Relaxed crystal structures

Sr2YBiO6 (Pn-3), relaxed in r2SCAN:
{"group": "Pn-3", "origin": 2, "cell": {"a": 8.438}, "sites": [["Sr", "2a", 0.25, 0.25, 0.25], ["Sr", "6d", 0.25, 0.75, 0.75], ["Y", "4b", 0, 0, 0], ["Bi", "4c", 0.5, 0.5, 0.5], ["O", "24h", 0.0342, 0.5413, 0.7579]]}

Sr3Y2Ge3O12 (Ia-3d), relaxed in r2SCAN:
{"group": "Ia-3d", "cell": {"a": 13.113}, "sites": [["Sr", "24c", 0.125, 0, 0.25], ["Y", "16a", 0, 0, 0], ["Ge", "24d", 0.375, 0, 0.25], ["O", "96h", -0.0395, 0.0518, 0.159]]}

SrY2O4 (Pnma), relaxed in r2SCAN:
{"group": "Pnma", "cell": {"a": 10.074, "b": 3.409, "c": 11.918}, "sites": [["Sr", "4c", 0.7526, 0.25, 0.6496], ["Y", "4c", 0.4229, 0.25, 0.1105], ["Y", "4c", 0.4231, 0.25, 0.6121], ["O", "4c", 0.2115, 0.25, 0.175], ["O", "4c", 0.1258, 0.25, 0.4801], ["O", "4c", 0.5148, 0.25, 0.7838], ["O", "4c", 0.4251, 0.25, 0.4226]]}

SrY2O4 (P-6), relaxed in r2SCAN:
{"group": "P-6", "cell": {"a": 10.181, "c": 3.443}, "sites": [["Sr", "1a", 0, 0, 0], ["Sr", "1c", "1/3", "2/3", 0], ["Sr", "1f", "2/3", "1/3", 0.5], ["Y", "3j", 0.3471, 0.0048, 0], ["Y", "3k", 0.655, -0.0049, 0.5], ["O", "3j", 0.6113, 0.1299, 0], ["O", "3k", 0.3949, 0.8773, 0.5], ["O", "3j", 0.1141, 0.8107, 0], ["O", "3k", 0.9035, 0.1725, 0.5]]}

SrYScO4 (P-62m), relaxed in r2SCAN:
{"group": "P-62m", "cell": {"a": 9.769, "c": 3.356}, "sites": [["Sr", "1a", 0, 0, 0], ["Sr", "2d", "1/3", "2/3", 0.5], ["Y", "3g", 0.3093, 0, 0.5], ["Sc", "3f", 0.6613, 0, 0], ["O", "3g", 0.535, 0, 0.5], ["O", "3g", 0.8173, 0, 0.5], ["O", "6j", 0.1823, 0.4274, 0]]}

SrLuYO4 (P-6), relaxed in r2SCAN:
{"group": "P-6", "cell": {"a": 10.134, "c": 3.404}, "sites": [["Sr", "1a", 0, 0, 0], ["Sr", "1c", "1/3", "2/3", 0], ["Sr", "1f", "2/3", "1/3", 0.5], ["Lu", "3j", 0.3458, 0.0019, 0], ["Y", "3k", 0.6531, -0.0044, 0.5], ["O", "3j", 0.6024, 0.1253, 0], ["O", "3k", 0.3901, 0.8748, 0.5], ["O", "3j", 0.1113, 0.8149, 0], ["O", "3k", 0.899, 0.1809, 0.5]]}

BaSrYTaO6 (P42/n), relaxed in r2SCAN:
{"group": "P4_2/n", "origin": 2, "cell": {"a": 8.362, "c": 8.362}, "sites": [["Sr", "2a", 0.25, 0.25, 0.25], ["Sr", "2b", 0.25, 0.25, 0.75], ["Ba", "4e", 0.75, 0.25, 0.2376], ["Y", "4c", 0, 0, 0], ["Ta", "4d", 0, 0, 0.5], ["O", "8g", 0.0307, 0.0308, 0.265], ["O", "8g", 0.265, 0.0322, -0.0336], ["O", "8g", -0.0307, 0.265, -0.0251]]}

BaSrYBiO6 (P42/n), relaxed in r2SCAN:
{"group": "P4_2/n", "origin": 2, "cell": {"a": 8.508, "c": 8.504}, "sites": [["Sr", "2a", 0.25, 0.25, 0.25], ["Sr", "2b", 0.25, 0.25, 0.75], ["Ba", "4e", 0.75, 0.25, 0.2342], ["Y", "4c", 0, 0, 0], ["Bi", "4d", 0, 0, 0.5], ["O", "8g", 0.0364, 0.0353, 0.258], ["O", "8g", 0.258, 0.0375, -0.0392], ["O", "8g", -0.0365, 0.2577, -0.0294]]}

SrPbYTaO6 (P42/n), relaxed in r2SCAN:
{"group": "P4_2/n", "origin": 2, "cell": {"a": 8.27, "c": 8.354}, "sites": [["Sr", "2a", 0.25, 0.25, 0.25], ["Sr", "2b", 0.25, 0.25, 0.75], ["Pb", "4e", 0.75, 0.25, 0.2603], ["Y", "4c", 0, 0, 0], ["Ta", "4d", 0, 0, 0.5], ["O", "8g", 0.0375, 0.0218, 0.2652], ["O", "8g", 0.2657, 0.0501, -0.0236], ["O", "8g", -0.0475, 0.2654, -0.037]]}

BaSrYNbO6 (P42/n), relaxed in r2SCAN:
{"group": "P4_2/n", "origin": 2, "cell": {"a": 8.364, "c": 8.359}, "sites": [["Sr", "2a", 0.25, 0.25, 0.25], ["Sr", "2b", 0.25, 0.25, 0.75], ["Ba", "4e", 0.75, 0.25, 0.2374], ["Y", "4c", 0, 0, 0], ["Nb", "4d", 0, 0, 0.5], ["O", "8g", 0.0315, 0.0316, 0.2648], ["O", "8g", 0.2648, 0.0318, -0.0344], ["O", "8g", -0.0304, 0.2649, -0.0259]]}

BaSrYTaO6 (P21), relaxed in r2SCAN:
{"group": "P2_1", "cell": {"a": 5.915, "b": 5.918, "c": 8.348, "beta": 90.21}, "sites": [["Sr", "2a", 0.7473, 0.03, 0.0007], ["Ba", "2a", 0.7559, 0.9911, 0.4999], ["Y", "2a", 0.7486, 0.5055, 0.7529], ["Ta", "2a", 0.2477, 0.0041, 0.757], ["O", "2a", 0.8238, 0.4846, 0.0123], ["O", "2a", 0.6993, 0.5073, 0.4816], ["O", "2a", 0.4591, 0.263, 0.7921], ["O", "2a", 0.04, 0.7409, 0.7247], ["O", "2a", 0.9905, 0.2153, 0.7268], ["O", "2a", 0.5082, 0.7922, 0.7915]]}

BaSrYTaO6 (R3), relaxed in r2SCAN:
{"group": "R3", "cell": {"a": 5.935, "c": 14.397}, "sites": [["Sr", "3a", 0, 0, 0.25], ["Ba", "3a", 0, 0, 0.7444], ["Y", "3a", 0, 0, -0.0058], ["Ta", "3a", 0, 0, 0.4947], ["O", "9b", 0.4226, 0.9779, 0.2398], ["O", "9b", 0.5573, 0.0231, 0.747]]}
